Relaxed structures from a DFT study of C on O's site in free-standing monolayer BiOCl

They can include metastable forms and reference structures, such as a clean host or a free molecule. Learned potentials proposed many of the starting structures, and made any amorphous part.

A slab (Bi50CCl50O49, charge +1, net moment 1 μB), relaxed in rev-vdW-DF2:
150
Lattice="19.3842 0 0 0 19.3842 0 0 0 21" pbc="T T F"
Cl 15.342 4.118 7.688
Cl 3.818 0.049 7.834
Cl 7.747 0.006 7.819
Cl 11.618 0 7.807
Cl 3.751 3.738 7.82
Cl 0.003 3.803 7.8
Cl 7.716 3.88 7.814
Cl 11.588 3.915 7.801
Cl 3.824 7.696 7.845
Cl 7.703 7.731 7.832
Cl 0.024 7.759 7.832
Cl 11.601 7.789 7.819
Cl 15.505 7.82 7.815
Cl 3.874 11.613 7.838
Cl 7.737 11.612 7.83
Cl 11.625 11.638 7.835
Cl 15.528 11.651 7.842
Cl 7.755 15.508 7.824
Cl 11.638 15.506 7.828
Cl 15.559 15.524 7.848
Cl 0.042 19.236 7.788
Cl 15.483 19.326 7.798
Cl 0.008 11.641 7.852
Cl 0.034 15.521 7.877
Cl 3.872 15.517 7.867
Bi 17.365 2.189 8.901
Bi 2.097 1.864 9.17
Bi 5.886 1.928 9.21
Bi 13.549 1.949 9.159
Bi 9.705 1.952 9.187
Bi 1.906 5.81 9.235
Bi 5.818 5.812 9.226
Bi 9.686 5.829 9.204
Bi 13.546 5.846 9.175
Bi 17.397 5.927 9.18
Bi 1.939 9.7 9.217
Bi 5.813 9.692 9.213
Bi 9.688 9.696 9.215
Bi 13.555 9.722 9.221
Bi 17.432 9.742 9.221
Bi 5.825 13.556 9.216
Bi 9.702 13.564 9.209
Bi 13.581 13.585 9.233
Bi 5.844 17.404 9.231
Bi 9.718 17.439 9.193
Bi 17.505 17.395 9.223
Bi 13.613 17.46 9.198
Bi 1.959 13.57 9.252
Bi 17.452 13.567 9.251
Bi 1.915 17.438 9.301
O 15.499 1.978 10.387
O 13.548 3.9 10.438
O 17.459 3.931 10.374
O 9.701 0.008 10.472
O 13.563 0.028 10.46
C 18.393 0.949 10.502
O 3.906 1.92 10.474
O 7.77 1.943 10.491
O 11.632 1.953 10.459
O 1.804 3.744 10.499
O 5.806 3.866 10.5
O 9.685 3.887 10.477
O 3.812 5.752 10.499
O 7.735 5.816 10.486
O 11.606 5.84 10.489
O 19.364 5.847 10.524
O 15.499 5.859 10.451
O 1.925 7.747 10.498
O 5.779 7.719 10.498
O 9.676 7.761 10.5
O 13.558 7.792 10.504
O 17.44 7.784 10.499
O 0.003 9.711 10.506
O 3.875 9.675 10.511
O 7.733 9.673 10.498
O 11.616 9.702 10.499
O 15.503 9.715 10.505
O 1.947 11.626 10.521
O 5.82 11.616 10.497
O 9.687 11.627 10.499
O 13.565 11.646 10.512
O 17.452 11.641 10.527
O 3.899 13.547 10.509
O 0.013 13.572 10.54
O 7.762 13.557 10.498
O 11.632 13.572 10.499
O 15.516 13.578 10.516
O 5.852 15.499 10.494
O 9.705 15.506 10.486
O 13.579 15.519 10.5
O 17.472 15.503 10.539
O 3.918 17.439 10.547
O 7.774 17.444 10.493
O 11.638 17.456 10.483
O 15.529 17.469 10.5
O 5.844 19.381 10.499
O 17.421 19.361 10.502
O 1.99 0.015 10.625
O 1.96 15.488 10.561
O 0.038 17.439 10.613
Bi 11.626 0.008 11.748
Bi 11.629 3.9 11.746
Bi 15.498 3.856 11.698
Bi 15.454 0.061 11.777
Bi 3.87 3.846 11.762
Bi 7.76 3.879 11.781
Bi 19.308 4.038 11.828
Bi 3.872 7.759 11.772
Bi 7.752 7.753 11.783
Bi 11.616 7.766 11.781
Bi 15.463 7.785 11.767
Bi 19.372 7.827 11.788
Bi 0.011 11.645 11.811
Bi 3.888 11.627 11.793
Bi 7.756 11.628 11.782
Bi 11.624 11.642 11.788
Bi 15.499 11.659 11.806
Bi 0.009 15.489 11.84
Bi 3.906 15.486 11.822
Bi 7.781 15.495 11.777
Bi 11.645 15.521 11.766
Bi 15.52 15.553 11.802
Bi 3.987 19.337 11.818
Bi 7.801 19.372 11.776
Bi 0.251 19.305 12.101
Cl 9.7 1.948 13.146
Cl 13.58 1.975 13.122
Cl 13.576 5.812 13.131
Cl 1.863 1.944 13.199
Cl 5.819 1.964 13.165
Cl 17.292 1.985 13.212
Cl 1.798 5.692 13.177
Cl 5.756 5.764 13.152
Cl 9.672 5.814 13.159
Cl 17.493 5.759 13.164
Cl 5.791 9.643 13.165
Cl 1.94 9.656 13.183
Cl 9.671 9.677 13.167
Cl 13.567 9.695 13.174
Cl 17.45 9.687 13.179
Cl 1.976 13.528 13.198
Cl 5.85 13.541 13.178
Cl 9.697 13.565 13.163
Cl 13.564 13.578 13.171
Cl 17.444 13.557 13.192
Cl 5.881 17.446 13.183
Cl 17.387 17.421 13.204
Cl 9.71 17.469 13.156
Cl 13.582 17.5 13.151
Cl 2.18 17.281 13.312

A slab (Bi50CCl50O49), relaxed in rev-vdW-DF2:
150
Lattice="19.3842 0 0 0 19.3842 0 0 0 21" pbc="T T F"
Cl 15.257 4.152 7.6
Cl 19.331 3.922 7.654
Cl 19.377 7.848 7.747
Cl 0.098 19.176 7.695
Cl 3.939 3.885 7.804
Cl 7.735 3.859 7.802
Cl 11.58 3.867 7.78
Cl 3.884 7.759 7.809
Cl 7.748 7.762 7.802
Cl 11.571 7.813 7.779
Cl 15.413 7.884 7.76
Cl -0.001 11.65 7.828
Cl 3.881 11.634 7.827
Cl 7.772 11.66 7.821
Cl 11.639 11.71 7.821
Cl 15.507 11.704 7.817
Cl 7.785 15.499 7.828
Cl 11.711 15.562 7.838
Cl 7.756 19.332 7.823
Cl 15.587 19.29 7.833
Cl 11.69 19.359 7.809
Cl 3.862 15.482 7.869
Cl 19.365 15.522 7.878
Cl 15.678 15.625 7.857
Cl 3.928 19.195 7.862
Bi 17.323 2.292 8.79
Bi 13.536 1.973 9.147
Bi 13.51 5.888 9.134
Bi 17.4 5.984 9.127
Bi 1.606 1.706 9.213
Bi 5.708 1.923 9.2
Bi 9.64 1.946 9.18
Bi 1.865 5.725 9.206
Bi 5.755 5.77 9.172
Bi 9.642 5.82 9.183
Bi 1.934 9.639 9.207
Bi 5.802 9.655 9.214
Bi 9.673 9.704 9.208
Bi 13.538 9.733 9.207
Bi 17.431 9.728 9.211
Bi 5.842 13.536 9.235
Bi 17.458 13.524 9.247
Bi 9.704 13.582 9.221
Bi 13.583 13.591 9.249
Bi 17.563 17.342 9.239
Bi 5.826 17.415 9.225
Bi 9.71 17.449 9.209
Bi 13.642 17.503 9.223
Bi 1.981 13.501 9.263
Bi 1.989 17.366 9.322
C 18.915 1.709 10.287
O 17.296 4.041 10.267
O 11.637 1.943 10.435
O 15.576 1.945 10.353
O 1.814 3.782 10.429
O 13.555 3.893 10.397
O 15.418 5.927 10.411
O 19.314 5.858 10.38
O 9.698 0.01 10.48
O 13.604 0.052 10.5
O 3.87 1.864 10.526
O 7.724 1.922 10.468
O 5.769 3.853 10.471
O 9.668 3.861 10.461
O 3.821 5.766 10.458
O 7.735 5.791 10.469
O 11.585 5.82 10.469
O 1.93 7.721 10.468
O 5.803 7.725 10.475
O 9.671 7.756 10.466
O 13.494 7.819 10.467
O 17.391 7.8 10.475
O 3.881 9.668 10.489
O 7.754 9.686 10.497
O 11.592 9.731 10.501
O 15.471 9.736 10.476
O 19.377 9.667 10.482
O 1.95 11.588 10.522
O 5.838 11.61 10.506
O 17.442 11.617 10.527
O 9.701 11.662 10.497
O 13.552 11.67 10.506
O 0.013 13.509 10.53
O 3.905 13.515 10.523
O 7.778 13.57 10.507
O 11.666 13.623 10.509
O 15.522 13.583 10.529
O 5.843 15.468 10.529
O 9.727 15.525 10.51
O 17.486 15.468 10.526
O 13.653 15.579 10.515
O 7.785 17.437 10.508
O 11.667 17.481 10.485
O 15.678 17.573 10.53
O 5.82 19.345 10.511
O 1.971 15.426 10.585
O 3.907 17.397 10.57
O 1.914 19.287 10.65
O 18.3 0.491 10.697
O 0.036 17.339 10.7
Bi 15.478 3.972 11.644
Bi 11.618 0.029 11.749
Bi 19.189 3.583 11.715
Bi 3.75 3.813 11.703
Bi 7.695 3.862 11.743
Bi 11.591 3.906 11.709
Bi 19.37 7.644 11.744
Bi 3.96 0.002 11.796
Bi 7.77 0.003 11.765
Bi 15.474 0.162 11.764
Bi 3.84 7.686 11.766
Bi 7.717 7.723 11.753
Bi 11.59 7.773 11.753
Bi 15.452 7.79 11.76
Bi 0.015 11.527 11.804
Bi 3.896 11.561 11.794
Bi 7.76 11.615 11.783
Bi 11.618 11.648 11.789
Bi 15.495 11.636 11.802
Bi 3.944 15.435 11.831
Bi 7.783 15.507 11.791
Bi 11.654 15.547 11.773
Bi 15.545 15.542 11.795
Bi 0.041 15.332 11.86
Bi 0.23 19.006 12.203
Cl 9.717 1.943 13.146
Cl 13.664 1.913 13.122
Cl 5.796 5.789 13.132
Cl 9.685 5.781 13.142
Cl 13.542 5.811 13.118
Cl 1.947 5.868 13.123
Cl 17.296 5.896 13.099
Cl 5.817 1.923 13.188
Cl 1.843 1.983 13.203
Cl 1.943 9.653 13.166
Cl 5.833 9.664 13.171
Cl 9.69 9.704 13.17
Cl 13.524 9.732 13.18
Cl 17.41 9.699 13.166
Cl 1.967 13.471 13.226
Cl 5.86 13.533 13.206
Cl 17.422 13.544 13.212
Cl 9.739 13.61 13.18
Cl 13.606 13.642 13.183
Cl 5.875 17.416 13.203
Cl 9.751 17.473 13.177
Cl 13.703 17.595 13.151
Cl 17.36 2.086 13.273
Cl 17.499 17.454 13.271
Cl 2.07 17.205 13.4

A slab (Bi50CCl50O49, charge -1, net moment 1 μB), relaxed in rev-vdW-DF2:
150
Lattice="19.3842 0 0 0 19.3842 0 0 0 21" pbc="T T F"
Cl 7.764 0.006 7.82
Cl 11.618 0.006 7.819
Cl 7.764 3.88 7.815
Cl 11.617 3.88 7.815
Cl 19.382 3.926 7.777
Cl 3.962 3.97 7.783
Cl 15.419 3.971 7.781
Cl -0.002 7.795 7.79
Cl 3.9 7.787 7.794
Cl 7.766 7.768 7.805
Cl 11.616 7.768 7.805
Cl 15.481 7.787 7.794
Cl 0 11.639 7.815
Cl 3.874 11.631 7.811
Cl 7.76 11.626 7.806
Cl 11.624 11.627 7.806
Cl 15.51 11.632 7.81
Cl 0 15.472 7.812
Cl 3.907 15.476 7.817
Cl 7.77 15.495 7.811
Cl 11.614 15.495 7.81
Cl 15.477 15.476 7.817
Cl 3.962 19.302 7.802
Cl 15.42 19.299 7.8
Cl 0.001 19.373 7.849
Bi 5.802 1.932 9.228
Bi 9.694 1.939 9.219
Bi 13.585 1.932 9.228
Bi 1.927 1.957 9.245
Bi 17.461 1.955 9.242
Bi 1.975 5.841 9.177
Bi 5.828 5.822 9.206
Bi 9.693 5.818 9.226
Bi 13.559 5.822 9.205
Bi 17.412 5.84 9.176
Bi 1.94 9.709 9.212
Bi 5.826 9.701 9.221
Bi 9.693 9.697 9.221
Bi 13.561 9.701 9.221
Bi 17.446 9.707 9.212
Bi 1.938 13.582 9.23
Bi 5.82 13.571 9.227
Bi 9.692 13.564 9.223
Bi 13.564 13.571 9.227
Bi 17.446 13.581 9.23
Bi 1.953 17.448 9.24
Bi 5.818 17.437 9.22
Bi 9.692 17.445 9.229
Bi 13.567 17.437 9.219
Bi 17.43 17.446 9.24
O 0 5.823 10.434
O 9.692 0.008 10.504
C 0 1.896 10.476
O 3.884 1.946 10.536
O 7.747 1.942 10.498
O 11.637 1.942 10.498
O 15.499 1.945 10.535
O 5.82 3.889 10.492
O 9.692 3.876 10.501
O 13.564 3.888 10.491
O 2.01 3.959 10.467
O 17.376 3.958 10.467
O 7.762 5.822 10.506
O 11.622 5.822 10.506
O 3.91 5.855 10.482
O 15.475 5.854 10.482
O 1.943 7.76 10.483
O 5.83 7.778 10.501
O 9.692 7.76 10.501
O 13.555 7.778 10.501
O 17.441 7.76 10.483
O 0 9.698 10.491
O 3.877 9.7 10.492
O 7.761 9.698 10.502
O 11.623 9.698 10.502
O 15.507 9.7 10.492
O 1.935 11.634 10.502
O 5.82 11.629 10.509
O 9.692 11.626 10.506
O 13.564 11.629 10.509
O 17.449 11.634 10.502
O 0 13.583 10.512
O 3.882 13.559 10.5
O 7.765 13.556 10.508
O 11.619 13.556 10.508
O 15.502 13.558 10.5
O 1.949 15.506 10.521
O 5.844 15.484 10.506
O 9.692 15.502 10.499
O 13.54 15.484 10.506
O 17.436 15.506 10.521
O 0 17.44 10.481
O 3.92 17.406 10.514
O 7.765 17.446 10.514
O 11.618 17.446 10.514
O 15.464 17.406 10.512
O 2.019 19.313 10.514
O 17.365 19.314 10.513
O 5.819 19.38 10.5
O 13.565 19.38 10.499
Bi 0.002 3.91 11.674
Bi 7.754 0.001 11.782
Bi 11.631 0.001 11.781
Bi 0 0.053 11.797
Bi 3.89 3.897 11.771
Bi 7.755 3.877 11.779
Bi 11.633 3.877 11.778
Bi 15.498 3.897 11.77
Bi 0.002 7.759 11.751
Bi 3.888 7.765 11.767
Bi 7.757 7.76 11.781
Bi 11.63 7.759 11.781
Bi 15.5 7.765 11.767
Bi 0 11.641 11.784
Bi 3.879 11.636 11.779
Bi 7.759 11.631 11.788
Bi 11.627 11.631 11.788
Bi 15.507 11.636 11.779
Bi 0 15.539 11.785
Bi 3.887 15.506 11.803
Bi 7.757 15.504 11.785
Bi 11.627 15.504 11.785
Bi 15.497 15.506 11.803
Bi 3.881 19.367 11.793
Bi 15.504 19.368 11.792
Cl 1.964 1.94 13.182
Cl 9.691 1.948 13.186
Cl 17.418 1.939 13.181
Cl 5.847 1.956 13.197
Cl 13.537 1.956 13.196
Cl 1.931 5.824 13.169
Cl 5.823 5.837 13.19
Cl 9.691 5.816 13.193
Cl 13.559 5.836 13.19
Cl 17.449 5.824 13.17
Cl 1.924 9.682 13.18
Cl 5.813 9.691 13.195
Cl 9.691 9.689 13.201
Cl 13.57 9.691 13.195
Cl 17.458 9.682 13.179
Cl 1.941 13.546 13.192
Cl 5.83 13.544 13.203
Cl 13.554 13.545 13.203
Cl 17.443 13.547 13.192
Cl 9.692 13.554 13.203
Cl 2.053 17.345 13.223
Cl 17.331 17.345 13.222
Cl 5.855 17.419 13.2
Cl 13.529 17.419 13.2
Cl 9.692 17.455 13.196

A slab (Bi50CCl50O49, charge -2), relaxed in rev-vdW-DF2:
150
Lattice="19.3842 0 0 0 19.3842 0 0 0 21" pbc="T T F"
Cl -0.002 3.93 7.749
Cl 7.77 3.88 7.8
Cl 11.614 3.881 7.801
Cl 3.992 3.987 7.775
Cl 15.391 3.987 7.773
Cl -0.001 7.804 7.787
Cl 3.907 7.793 7.797
Cl 7.771 7.771 7.786
Cl 11.614 7.771 7.786
Cl 15.475 7.795 7.796
Cl 0 11.63 7.809
Cl 3.87 11.628 7.798
Cl 7.761 11.628 7.787
Cl 11.623 11.629 7.787
Cl 15.514 11.631 7.798
Cl 0.001 15.459 7.787
Cl 3.91 15.466 7.796
Cl 7.771 15.487 7.787
Cl 11.613 15.487 7.787
Cl 15.477 15.467 7.797
Cl 0.002 19.331 7.75
Cl 3.994 19.276 7.775
Cl 15.396 19.274 7.775
Cl 7.772 19.379 7.801
Cl 11.614 19.379 7.8
Bi 1.837 1.938 9.222
Bi 5.768 1.939 9.225
Bi 9.692 1.94 9.211
Bi 13.615 1.94 9.225
Bi 17.543 1.94 9.224
Bi 1.951 5.817 9.229
Bi 5.816 5.825 9.206
Bi 9.693 5.817 9.221
Bi 13.57 5.824 9.205
Bi 17.436 5.818 9.228
Bi 1.935 9.69 9.232
Bi 5.818 9.696 9.226
Bi 9.692 9.7 9.217
Bi 13.567 9.695 9.226
Bi 17.45 9.689 9.232
Bi 1.934 13.573 9.232
Bi 5.817 13.568 9.226
Bi 9.692 13.566 9.218
Bi 13.567 13.567 9.226
Bi 17.449 13.572 9.232
Bi 1.946 17.444 9.229
Bi 5.814 17.439 9.206
Bi 9.691 17.449 9.221
Bi 13.568 17.439 9.207
Bi 17.433 17.445 9.229
O 9.692 0.007 10.493
C -0.001 1.94 10.499
O 3.888 1.939 10.542
O 7.743 1.938 10.489
O 11.642 1.939 10.488
O 15.497 1.938 10.543
O 5.819 3.889 10.488
O 9.692 3.87 10.493
O 13.567 3.889 10.488
O 2.015 3.954 10.5
O 17.367 3.953 10.498
O -0.001 5.825 10.457
O 7.768 5.818 10.504
O 11.617 5.818 10.504
O 3.92 5.858 10.499
O 15.464 5.858 10.5
O 1.95 7.755 10.512
O 5.843 7.782 10.5
O 9.692 7.761 10.49
O 13.541 7.782 10.499
O 17.434 7.757 10.511
O 0 9.681 10.511
O 3.879 9.706 10.496
O 7.766 9.704 10.5
O 11.619 9.704 10.5
O 15.505 9.707 10.495
O 1.931 11.631 10.507
O 5.823 11.63 10.51
O 9.692 11.63 10.5
O 13.561 11.63 10.51
O 17.453 11.631 10.507
O 0 13.58 10.512
O 3.88 13.554 10.495
O 7.765 13.557 10.5
O 11.618 13.557 10.5
O 15.504 13.555 10.495
O 1.951 15.504 10.511
O 5.843 15.48 10.5
O 9.692 15.499 10.49
O 13.541 15.48 10.5
O 17.434 15.505 10.511
O 0.001 17.434 10.457
O 3.92 17.403 10.5
O 7.768 17.444 10.504
O 11.616 17.443 10.505
O 15.464 17.403 10.5
O 2.015 19.308 10.499
O 17.37 19.306 10.501
O 5.818 19.373 10.489
O 13.566 19.372 10.489
Bi 7.75 0.007 11.768
Bi 11.633 0.006 11.768
Bi -0.002 0.1 11.775
Bi 0.001 3.778 11.776
Bi 3.879 3.889 11.771
Bi 7.75 3.875 11.767
Bi 11.634 3.875 11.767
Bi 15.506 3.89 11.771
Bi 0.001 7.707 11.775
Bi 3.886 7.754 11.794
Bi 7.756 7.758 11.773
Bi 11.628 7.758 11.773
Bi 15.499 7.754 11.794
Bi 0 11.631 11.789
Bi 3.876 11.631 11.779
Bi 7.759 11.633 11.783
Bi 11.625 11.632 11.782
Bi 15.507 11.63 11.779
Bi 3.885 15.509 11.794
Bi 7.755 15.508 11.774
Bi 11.628 15.507 11.774
Bi 15.499 15.508 11.794
Bi -0.002 15.553 11.774
Bi 3.876 19.375 11.77
Bi 15.505 19.375 11.772
Cl 5.866 1.938 13.213
Cl 9.693 1.936 13.19
Cl 13.52 1.938 13.213
Cl 5.856 5.845 13.203
Cl 9.693 5.808 13.202
Cl 13.528 5.845 13.203
Cl 2.049 5.928 13.225
Cl 17.333 5.929 13.225
Cl 1.942 9.707 13.199
Cl 5.832 9.707 13.213
Cl 9.692 9.698 13.212
Cl 13.551 9.708 13.214
Cl 17.442 9.707 13.199
Cl 5.834 13.55 13.213
Cl 1.943 13.55 13.199
Cl 9.692 13.559 13.212
Cl 13.55 13.551 13.213
Cl 17.442 13.55 13.199
Cl 2.052 17.332 13.225
Cl 17.335 17.33 13.226
Cl 5.857 17.413 13.203
Cl 13.528 17.412 13.204
Cl 9.693 17.45 13.202
Cl 1.989 1.942 13.251
Cl 17.394 1.937 13.251
